Relaxed surfaces of Ba3VTa2O9 (P-3m1)

Miller indices refer to the conventional cell with roughly a = 5.8 Å, c = 7.1 Å. A slab's termination, or an adsorbate's site, needn't be the most stable one. Unless it was free, the lattice is the bulk crystal's, which may come from another functional.

A (01-12) slab (12 Ba, 36 O, 8 Ta and 4 V atoms), relaxed in r2SCAN:
60
Lattice="5.7708 0 0 0 12.2585 0 0 0 27.3612" pbc="T T F"
O 2.837 1.898 7.485
O 2.838 6.601 8.503
Ba 5.724 6.761 8.488
Ta 2.838 0.44 8.574
O 1.316 11.649 8.795
O 4.361 11.649 8.794
Ba 2.838 3.99 9.254
O 5.724 4.281 9.348
V 5.724 10.249 9.44
O 1.393 8.746 9.81
O 4.283 8.746 9.81
O 2.838 1.324 10.231
Ta 2.838 7.509 10.155
Ba 5.724 1.345 10.408
O 1.395 6.151 10.833
O 4.281 6.15 10.833
Ta 5.724 4.707 11.267
Ba 2.838 10.787 11.294
O 5.723 10.866 11.352
O 1.363 3.416 11.661
O 4.314 3.416 11.661
Ba 5.724 8.106 12.239
O 2.838 8.196 12.235
V 2.838 2.025 12.258
O 1.353 0.608 12.727
O 4.323 0.608 12.727
O 5.724 5.386 13.144
Ba 2.838 5.378 13.181
Ta 5.724 11.598 13.179
O 1.396 10.189 13.68
O 4.281 10.189 13.68
O 2.838 2.733 14.216
Ba 5.724 2.741 14.179
Ta 2.838 8.78 14.181
O 1.438 7.512 14.632
O 4.238 7.511 14.632
Ba 2.838 0.013 15.121
V 5.724 6.094 15.102
O 5.724 12.181 15.124
O 1.428 4.704 15.699
O 4.248 4.703 15.699
O 2.838 9.512 16.008
Ta 2.838 3.412 16.093
Ba 5.724 9.591 16.066
O 1.396 1.969 16.527
O 4.28 1.968 16.527
Ba 2.838 6.774 16.952
O 5.723 6.795 17.129
Ta 5.724 0.61 17.204
O 1.398 11.632 17.549
O 4.279 11.632 17.55
V 2.838 10.128 17.92
O 2.838 3.838 18.012
Ba 5.724 4.129 18.107
O 1.475 8.729 18.564
O 4.201 8.729 18.565
Ta 5.723 7.679 18.786
Ba 2.838 1.358 18.872
O 5.724 1.519 18.857
O 5.724 6.222 19.874

A (01-12) slab with CO added as an adsorbate (12 Ba, 1 C, 37 O, 8 Ta and 4 V atoms), relaxed in r2SCAN with the first 44 atoms held:
62
Lattice="5.7708 0 0 0 12.2585 0 0 0 27.3612" pbc="T T F"
O 2.837 1.898 6.235
Ba 5.724 6.761 7.238
Ta 2.838 0.44 7.324
O 2.838 6.601 7.253
O 1.316 11.649 7.545
O 4.361 11.649 7.544
Ba 2.838 3.99 8.004
O 5.724 4.281 8.098
V 5.724 10.249 8.19
O 1.393 8.746 8.56
O 4.283 8.746 8.56
Ta 2.838 7.509 8.905
O 2.838 1.324 8.981
Ba 5.724 1.345 9.158
O 1.395 6.151 9.583
O 4.281 6.15 9.583
Ta 5.724 4.707 10.017
Ba 2.838 10.787 10.044
O 5.723 10.866 10.102
O 1.363 3.416 10.411
O 4.314 3.416 10.411
V 2.838 2.025 11.008
Ba 5.724 8.106 10.989
O 2.838 8.196 10.985
O 1.353 0.608 11.477
O 4.323 0.608 11.477
Ba 2.838 5.378 11.931
O 5.724 5.386 11.894
Ta 5.724 11.598 11.929
O 1.396 10.189 12.43
O 4.281 10.189 12.43
Ba 5.724 2.741 12.929
Ta 2.838 8.78 12.931
O 2.838 2.733 12.966
O 1.438 7.512 13.382
O 4.238 7.511 13.382
Ba 2.838 0.013 13.871
V 5.724 6.094 13.852
O 5.724 12.181 13.874
O 1.428 4.704 14.449
O 4.248 4.703 14.449
Ta 2.838 3.412 14.843
O 2.838 9.512 14.758
Ba 5.724 9.591 14.816
O 1.391 1.97 15.27
O 4.284 1.969 15.27
Ba 2.838 6.769 15.691
Ta 5.724 0.612 15.937
O 5.723 6.753 15.859
O 1.401 11.626 16.251
O 4.278 11.623 16.251
O 2.839 3.838 16.756
V 2.838 10.187 16.781
Ba 5.724 4.118 16.861
O 1.467 8.709 17.224
O 4.203 8.703 17.227
Ta 5.723 7.664 17.497
O 5.722 1.498 17.595
Ba 2.839 1.348 17.651
O 5.726 6.222 18.601
C 2.841 10.669 18.725
O 2.845 10.904 19.854

A (01-12) slab (12 Ba, 36 O, 8 Ta and 4 V atoms), relaxed in HSE06+D4 with the first 44 atoms held:
60
Lattice="5.7708 0 0 0 12.2585 0 0 0 27.3612" pbc="T T F"
O 2.837 1.898 6.235
Ba 5.724 6.761 7.238
Ta 2.838 0.44 7.324
O 2.838 6.601 7.253
O 1.316 11.649 7.545
O 4.361 11.649 7.544
Ba 2.838 3.99 8.004
O 5.724 4.281 8.098
V 5.724 10.249 8.19
O 1.393 8.746 8.56
O 4.283 8.746 8.56
Ta 2.838 7.509 8.905
O 2.838 1.324 8.981
Ba 5.724 1.345 9.158
O 1.395 6.151 9.583
O 4.281 6.15 9.583
Ta 5.724 4.707 10.017
Ba 2.838 10.787 10.044
O 5.723 10.866 10.102
O 1.363 3.416 10.411
O 4.314 3.416 10.411
V 2.838 2.025 11.008
Ba 5.724 8.106 10.989
O 2.838 8.196 10.985
O 1.353 0.608 11.477
O 4.323 0.608 11.477
Ba 2.838 5.378 11.931
O 5.724 5.386 11.894
Ta 5.724 11.598 11.929
O 1.396 10.189 12.43
O 4.281 10.189 12.43
Ba 5.724 2.741 12.929
Ta 2.838 8.78 12.931
O 2.838 2.733 12.966
O 1.438 7.512 13.382
O 4.238 7.511 13.382
Ba 2.838 0.013 13.871
V 5.724 6.094 13.852
O 5.724 12.181 13.874
O 1.428 4.704 14.449
O 4.248 4.703 14.449
Ta 2.838 3.412 14.843
O 2.838 9.512 14.758
Ba 5.724 9.591 14.816
O 1.397 1.968 15.256
O 4.278 1.968 15.257
Ba 2.838 6.779 15.671
Ta 5.724 0.616 15.94
O 5.723 6.793 15.879
O 1.392 11.651 16.282
O 4.285 11.651 16.283
O 2.838 3.815 16.749
V 2.838 10.126 16.686
Ba 5.724 4.134 16.829
O 1.467 8.711 17.313
O 4.208 8.71 17.314
Ta 5.723 7.664 17.53
Ba 2.838 1.357 17.587
O 5.724 1.533 17.577
O 5.724 6.202 18.602

A (01-12) slab with CO added as an adsorbate (12 Ba, 1 C, 37 O, 8 Ta and 4 V atoms), relaxed in HSE06+D4 with the first 44 atoms held:
62
Lattice="5.7708 0 0 0 12.2585 0 0 0 27.3612" pbc="T T F"
O 2.837 1.898 6.235
Ba 5.724 6.761 7.238
Ta 2.838 0.44 7.324
O 2.838 6.601 7.253
O 1.316 11.649 7.545
O 4.361 11.649 7.544
Ba 2.838 3.99 8.004
O 5.724 4.281 8.098
V 5.724 10.249 8.19
O 1.393 8.746 8.56
O 4.283 8.746 8.56
Ta 2.838 7.509 8.905
O 2.838 1.324 8.981
Ba 5.724 1.345 9.158
O 1.395 6.151 9.583
O 4.281 6.15 9.583
Ta 5.724 4.707 10.017
Ba 2.838 10.787 10.044
O 5.723 10.866 10.102
O 1.363 3.416 10.411
O 4.314 3.416 10.411
V 2.838 2.025 11.008
Ba 5.724 8.106 10.989
O 2.838 8.196 10.985
O 1.353 0.608 11.477
O 4.323 0.608 11.477
Ba 2.838 5.378 11.931
O 5.724 5.386 11.894
Ta 5.724 11.598 11.929
O 1.396 10.189 12.43
O 4.281 10.189 12.43
Ba 5.724 2.741 12.929
Ta 2.838 8.78 12.931
O 2.838 2.733 12.966
O 1.438 7.512 13.382
O 4.238 7.511 13.382
Ba 2.838 0.013 13.871
V 5.724 6.094 13.852
O 5.724 12.181 13.874
O 1.428 4.704 14.449
O 4.248 4.703 14.449
Ta 2.838 3.412 14.843
O 2.838 9.512 14.758
Ba 5.724 9.591 14.816
O 1.394 1.966 15.255
O 4.283 1.966 15.254
Ba 2.838 6.775 15.656
Ta 5.724 0.612 15.923
O 5.724 6.749 15.867
O 1.395 11.636 16.239
O 4.281 11.636 16.238
O 2.838 3.814 16.746
Ba 5.723 4.123 16.83
V 2.838 10.181 16.762
O 1.465 8.696 17.22
O 4.214 8.698 17.217
Ta 5.723 7.656 17.49
Ba 2.838 1.348 17.599
O 5.723 1.505 17.568
O 5.72 6.218 18.589
C 2.842 10.603 18.74
O 2.847 10.737 19.872
